Relaxed structures from a DFT study of SiHF2 adsorbed on Co/Si-terminated CoSi2(110)

They can include metastable forms and reference structures, such as a clean host or a free molecule. Learned potentials proposed many of the starting structures, and made any amorphous part.

A slab (Co30F2HSi61), relaxed in rev-vdW-DF2 with the first 54 atoms held:
94
Lattice="11.3475 0 0 -3.7825 10.6985 0 0 0 25" pbc="T T F"
Co 0 0 6
Si 6.935 0.446 6
Si 9.456 1.337 6
Co 5.043 1.783 6
Si 0.63 2.229 6
Si 3.152 3.12 6
Co -1.261 3.566 6
Si 5.674 4.012 6
Si 8.195 4.904 6
Co 3.783 5.349 6
Si -0.63 5.795 6
Si 1.891 6.687 6
Co -2.522 7.132 6
Si 4.413 7.578 6
Si 6.935 8.47 6
Co 2.522 8.915 6
Si -1.891 9.361 6
Si 0.63 10.253 6
Si 1.261 0.446 7.891
Co 8.195 0.892 7.891
Si 3.783 1.337 7.891
Si 6.304 2.229 7.891
Co 1.891 2.675 7.891
Si 8.826 3.12 7.891
Si 0 4.012 7.891
Co 6.935 4.458 7.891
Si 2.522 4.904 7.891
Si 5.043 5.795 7.891
Co 0.63 6.241 7.891
Si 7.565 6.687 7.891
Si -1.261 7.578 7.891
Co 5.674 8.024 7.891
Si 1.261 8.47 7.891
Si 3.782 9.361 7.891
Co -0.63 9.807 7.891
Si 6.304 10.253 7.891
Co 0 0 9.783
Si 6.935 0.446 9.783
Si 9.456 1.337 9.783
Co 5.043 1.783 9.783
Si 0.63 2.229 9.783
Si 3.152 3.12 9.783
Co -1.261 3.566 9.783
Si 5.674 4.012 9.783
Si 8.195 4.904 9.783
Co 3.783 5.349 9.783
Si -0.63 5.795 9.783
Si 1.891 6.687 9.783
Co -2.522 7.132 9.783
Si 4.413 7.578 9.783
Si 6.935 8.47 9.783
Co 2.522 8.915 9.783
Si -1.891 9.361 9.783
Si 0.63 10.253 9.783
Co 8.18 0.899 11.632
Co 6.934 4.474 11.61
Co 0.626 6.249 11.62
Si 1.265 0.449 11.666
Si 3.791 1.317 11.686
Si 6.287 2.244 11.698
Co 1.902 2.683 11.669
Si 8.829 3.127 11.68
Si -0.015 4.02 11.685
Si 2.527 4.927 11.696
Si 5.032 5.785 11.698
Si -1.29 7.543 11.744
Co 5.704 8.015 11.668
Si 1.283 8.463 11.706
Si 3.783 9.353 11.688
Co -0.643 9.775 11.671
Si 6.294 10.277 11.656
Si 7.608 6.695 11.763
Co 0.001 0.01 13.511
Si 6.961 0.44 13.53
Si 9.445 1.347 13.53
Si 0.568 2.223 13.488
Si 3.205 3.134 13.495
Si 4.418 7.582 13.522
Si -1.939 9.333 13.518
Si 0.652 10.256 13.526
Co 5.047 1.777 13.563
Co 10.069 3.59 13.559
Si 5.722 4.029 13.576
Si 8.116 4.801 13.552
Co 3.784 5.358 13.568
Si -0.517 5.781 13.577
Si 1.85 6.655 13.583
Si 6.832 8.53 13.59
Co 2.533 8.902 13.573
Co -2.463 7.03 13.754
H -2.186 6.879 15.314
Si 7.567 7.427 15.521
F 6.754 6.272 16.274
F 7.868 8.498 16.675

A slab (Co30F2HSi61), relaxed in rev-vdW-DF2 with the first 54 atoms held:
94
Lattice="11.3475 0 0 -3.7825 10.6985 0 0 0 25" pbc="T T F"
Co 0 0 6
Si 6.935 0.446 6
Si 9.456 1.337 6
Co 5.043 1.783 6
Si 0.63 2.229 6
Si 3.152 3.12 6
Co -1.261 3.566 6
Si 5.674 4.012 6
Si 8.195 4.904 6
Co 3.783 5.349 6
Si -0.63 5.795 6
Si 1.891 6.687 6
Co -2.522 7.132 6
Si 4.413 7.578 6
Si 6.935 8.47 6
Co 2.522 8.915 6
Si -1.891 9.361 6
Si 0.63 10.253 6
Si 1.261 0.446 7.891
Co 8.195 0.892 7.891
Si 3.783 1.337 7.891
Si 6.304 2.229 7.891
Co 1.891 2.675 7.891
Si 8.826 3.12 7.891
Si 0 4.012 7.891
Co 6.935 4.458 7.891
Si 2.522 4.904 7.891
Si 5.043 5.795 7.891
Co 0.63 6.241 7.891
Si 7.565 6.687 7.891
Si -1.261 7.578 7.891
Co 5.674 8.024 7.891
Si 1.261 8.47 7.891
Si 3.782 9.361 7.891
Co -0.63 9.807 7.891
Si 6.304 10.253 7.891
Co 0 0 9.783
Si 6.935 0.446 9.783
Si 9.456 1.337 9.783
Co 5.043 1.783 9.783
Si 0.63 2.229 9.783
Si 3.152 3.12 9.783
Co -1.261 3.566 9.783
Si 5.674 4.012 9.783
Si 8.195 4.904 9.783
Co 3.783 5.349 9.783
Si -0.63 5.795 9.783
Si 1.891 6.687 9.783
Co -2.522 7.132 9.783
Si 4.413 7.578 9.783
Si 6.935 8.47 9.783
Co 2.522 8.915 9.783
Si -1.891 9.361 9.783
Si 0.63 10.253 9.783
Co 1.886 2.684 11.608
Co 0.633 6.234 11.607
Co -0.621 9.805 11.608
Si 1.267 0.45 11.684
Co 8.19 0.89 11.712
Si 3.771 1.34 11.691
Si 6.28 2.222 11.703
Si 8.824 3.118 11.673
Si -0.005 4.014 11.703
Co 6.931 4.456 11.709
Si 2.524 4.905 11.705
Si 5.021 5.793 11.7
Si 7.572 6.702 11.679
Si -1.255 7.575 11.686
Co 5.665 8.021 11.673
Si 1.263 8.458 11.696
Si 3.762 9.35 11.7
Si 6.32 10.242 11.678
Co 0.028 0.005 13.544
Si 6.833 0.408 13.497
Si 9.561 1.365 13.47
Si 5.572 3.984 13.491
Si 8.295 4.943 13.469
Co -2.499 7.141 13.549
Si 4.365 7.56 13.512
Si 6.991 8.485 13.507
Si -1.835 9.378 13.541
Co 4.994 1.771 13.567
Si 0.685 2.265 13.571
Si 3.063 3.096 13.579
Co 10.066 3.555 13.617
Co 3.746 5.347 13.579
Si -0.563 5.807 13.57
Si 1.799 6.652 13.578
Co 2.493 8.889 13.573
Si 0.563 10.219 13.563
Si 9.574 3.346 15.83
F 8.03 2.936 16.137
F 10.428 2.178 16.56
H -1.53 4.564 16.661

A slab (Co30F2HSi61), relaxed in rev-vdW-DF2 with the first 54 atoms held:
94
Lattice="11.3475 0 0 -3.7825 10.6985 0 0 0 25" pbc="T T F"
Co 0 0 6
Si 6.935 0.446 6
Si 9.456 1.337 6
Co 5.043 1.783 6
Si 0.63 2.229 6
Si 3.152 3.12 6
Co -1.261 3.566 6
Si 5.674 4.012 6
Si 8.195 4.904 6
Co 3.783 5.349 6
Si -0.63 5.795 6
Si 1.891 6.687 6
Co -2.522 7.132 6
Si 4.413 7.578 6
Si 6.935 8.47 6
Co 2.522 8.915 6
Si -1.891 9.361 6
Si 0.63 10.253 6
Si 1.261 0.446 7.891
Co 8.195 0.892 7.891
Si 3.783 1.337 7.891
Si 6.304 2.229 7.891
Co 1.891 2.675 7.891
Si 8.826 3.12 7.891
Si 0 4.012 7.891
Co 6.935 4.458 7.891
Si 2.522 4.904 7.891
Si 5.043 5.795 7.891
Co 0.63 6.241 7.891
Si 7.565 6.687 7.891
Si -1.261 7.578 7.891
Co 5.674 8.024 7.891
Si 1.261 8.47 7.891
Si 3.782 9.361 7.891
Co -0.63 9.807 7.891
Si 6.304 10.253 7.891
Co 0 0 9.783
Si 6.935 0.446 9.783
Si 9.456 1.337 9.783
Co 5.043 1.783 9.783
Si 0.63 2.229 9.783
Si 3.152 3.12 9.783
Co -1.261 3.566 9.783
Si 5.674 4.012 9.783
Si 8.195 4.904 9.783
Co 3.783 5.349 9.783
Si -0.63 5.795 9.783
Si 1.891 6.687 9.783
Co -2.522 7.132 9.783
Si 4.413 7.578 9.783
Si 6.935 8.47 9.783
Co 2.522 8.915 9.783
Si -1.891 9.361 9.783
Si 0.63 10.253 9.783
Co 8.191 0.9 11.607
Co 6.938 4.449 11.608
Co 5.683 8.023 11.608
Si 1.236 0.44 11.703
Si 3.78 1.335 11.672
Si 6.3 2.229 11.703
Co 1.888 2.674 11.706
Si 8.829 3.12 11.705
Si -0.022 4.011 11.701
Si 2.528 4.92 11.678
Si 5.05 5.793 11.685
Co 0.621 6.24 11.674
Si 7.567 6.675 11.696
Si -1.282 7.567 11.7
Si 1.277 8.461 11.68
Si 3.788 9.366 11.685
Co -0.636 9.806 11.714
Si 6.293 10.256 11.692
Si 0.532 2.202 13.493
Si 3.248 3.158 13.47
Co 3.806 5.358 13.545
Si -0.679 5.777 13.512
Si 1.947 6.705 13.507
Si 4.467 7.597 13.541
Co 2.549 8.921 13.548
Si -1.995 9.323 13.494
Si 0.736 10.281 13.47
Si 6.991 0.481 13.567
Si 9.366 1.313 13.579
Co 5.02 1.779 13.616
Co 10.052 3.563 13.58
Si 5.74 4.021 13.575
Si 8.104 4.869 13.577
Co 8.796 7.106 13.573
Si 6.866 8.437 13.564
Co 7.516 10.688 13.567
Si 4.503 1.629 15.828
F 3.046 0.975 16.135
F 4.431 3.073 16.56
H 5.459 0.835 16.657
